Relaxed structures from a DFT study of gaseous Co(CO)3; name: tricarbonylcobalt

They can include metastable forms and fragments. An ion may have rearranged or come apart. Learned potentials proposed many of the starting structures.

The cation of Co(CO)3 (3 C, 1 Co and 3 O atoms, charge +1, triplet), relaxed in ωB97X-D3(BJ):
7
pbc="F F F"
Co 0.194 0.175 -0.328
C 0.848 -1.409 -1.321
O 1.211 -2.311 -1.872
C -0.066 2.11 -0.002
O -0.22 3.2 0.193
C -0.724 -0.65 1.227
O -1.242 -1.116 2.102

The anion of Co(CO)3 (3 C, 1 Co and 3 O atoms, charge -1, singlet), relaxed in ωB97X-D3(BJ):
7
pbc="F F F"
Co -0.323 -0.009 -0.207
C 0.704 -0.993 -1.209
O 1.473 -1.632 -1.803
C -0.018 1.703 -0.205
O 0.279 2.827 -0.143
C -0.912 -0.717 1.269
O -1.201 -1.178 2.298
